Relaxed structures: In0.5Ga0.5P/In0.1875Al0.75Ga0.0625As0.5625P0.4375 on GaAs(001)

Each layer is strained to the substrate's lattice, and an alloy is one quasirandom cell.

Bulk In0.1875Al0.75Ga0.0625As0.5625P0.4375, strained in its (001) plane (12 Al, 9 As, 1 Ga, 3 In and 7 P atoms), relaxed in r2SCAN+rVV10:
32
Lattice="7.9917 0 0 0 7.9917 0 0 0 11.2861" pbc="T T T"
Al 4.023 0.044 0.745
Al 7.975 0.082 0.705
Al 0.022 3.918 0.75
Al 3.974 3.949 0.788
P 5.997 0.124 2.029
P 6.001 3.873 2.046
As 2.007 0.03 2.128
P 1.991 3.956 2.142
In 5.981 6.002 3.425
Al 2.012 2.03 3.546
Al 5.979 1.988 3.499
Al 2.014 5.949 3.466
P 7.989 1.918 4.801
P 3.996 2.006 4.888
As 0.088 6.074 4.914
As 3.915 5.972 5.002
Al 0.029 0.079 6.284
Al 3.968 0.077 6.302
Ga 4.008 3.905 6.348
In 7.977 3.924 6.337
As 6.002 0.122 7.66
P 5.901 3.879 7.75
As 1.989 0.034 7.77
As 2.083 3.974 7.86
In 5.977 5.973 9.146
Al 1.965 1.985 9.248
Al 6.017 2.029 9.195
Al 2.011 6.016 9.208
As 3.998 2 10.597
P 7.984 2.015 10.582
As 0.075 5.984 10.695
As 3.918 5.991 10.721

A superlattice of the two layers (19 Al, 12 As, 13 Ga, 16 In and 36 P atoms), relaxed in r2SCAN:
96
Lattice="7.9917 0 0 0 7.9917 0 0 0 33.9311" pbc="T T T"
Ga 3.998 0.047 0.611
Ga 4.003 3.954 0.605
Ga 7.973 3.952 0.625
In 7.982 0.051 0.66
P 2 3.956 1.899
P 2.12 0.04 2.021
P 5.98 4.058 1.961
P 5.867 7.914 2.068
In 2.034 5.954 3.45
Ga 5.946 5.95 3.418
In 2.047 2.041 3.536
In 5.951 2.026 3.494
P 7.871 5.991 4.799
P 4.11 5.883 4.929
P 7.984 1.99 4.974
P 4.012 2.106 5.105
Ga 4.043 4.045 6.434
In 7.953 4.043 6.421
In 4.037 7.941 6.434
In 7.944 7.934 6.429
P 2.108 4.109 7.793
P 5.89 4.006 7.915
P 1.996 7.875 7.914
P 5.99 0.001 8.036
In 2.038 2.032 9.269
Ga 5.954 2.039 9.294
Ga 2.042 5.953 9.264
Ga 5.963 5.962 9.279
P 0.005 5.881 10.524
P 7.888 2.113 10.641
P 4.005 5.988 10.649
P 4.103 1.996 10.766
Ga 4.031 4.035 12.027
Ga 7.958 4.042 12
Ga 4.044 7.945 12.038
In 7.958 7.952 11.985
P 1.991 4.017 13.268
P 6.003 4.112 13.391
P 2.092 7.973 13.351
P 5.916 7.869 13.49
In 2.012 2.022 14.811
In 5.988 2.025 14.844
In 2.012 5.97 14.88
Ga 5.984 5.956 14.894
P 4.098 5.955 16.348
P 7.896 5.976 16.333
P 0.02 2.004 16.36
P 3.984 2.025 16.371
Al 4.042 0.004 17.603
Al 7.955 0.002 17.636
Al 4.006 3.98 17.699
Al 7.988 3.982 17.68
P 5.979 0.111 18.95
P 5.999 3.881 18.994
P 2 3.994 19.032
As 2.025 7.97 19.004
Al 2.014 2.021 20.402
Al 5.979 1.98 20.415
Al 2.026 5.946 20.399
In 5.965 6.007 20.368
P 0.012 1.912 21.698
P 3.983 2.001 21.791
As 0.091 6.073 21.837
As 3.909 5.97 21.949
Al 0.035 0.082 23.199
Al 3.962 0.084 23.225
Ga 4.002 3.892 23.275
In 7.981 3.915 23.254
As 6.005 0.127 24.577
As 1.987 0.038 24.695
P 5.901 3.876 24.676
As 2.081 3.975 24.796
Al 6.016 2.025 26.123
Al 2.01 6.026 26.141
In 5.973 5.979 26.075
Al 1.963 1.982 26.179
As 3.996 1.986 27.53
P 7.982 2.015 27.51
As 0.074 5.992 27.631
As 3.913 6.013 27.664
Al 7.97 0.093 28.932
Al 4.015 0.055 29.01
Al 0.025 3.916 28.965
Al 3.968 3.948 28.984
P 5.989 3.872 30.233
P 6.011 0.138 30.282
As 1.976 0.055 30.392
P 2.002 3.943 30.353
In 5.991 5.983 31.631
Al 5.984 2.029 31.731
Al 2.002 5.936 31.67
Al 2.003 2.059 31.827
P 4.026 2.007 33.143
P 7.957 2.098 33.086
As 0.087 5.907 33.134
As 3.911 5.994 33.173
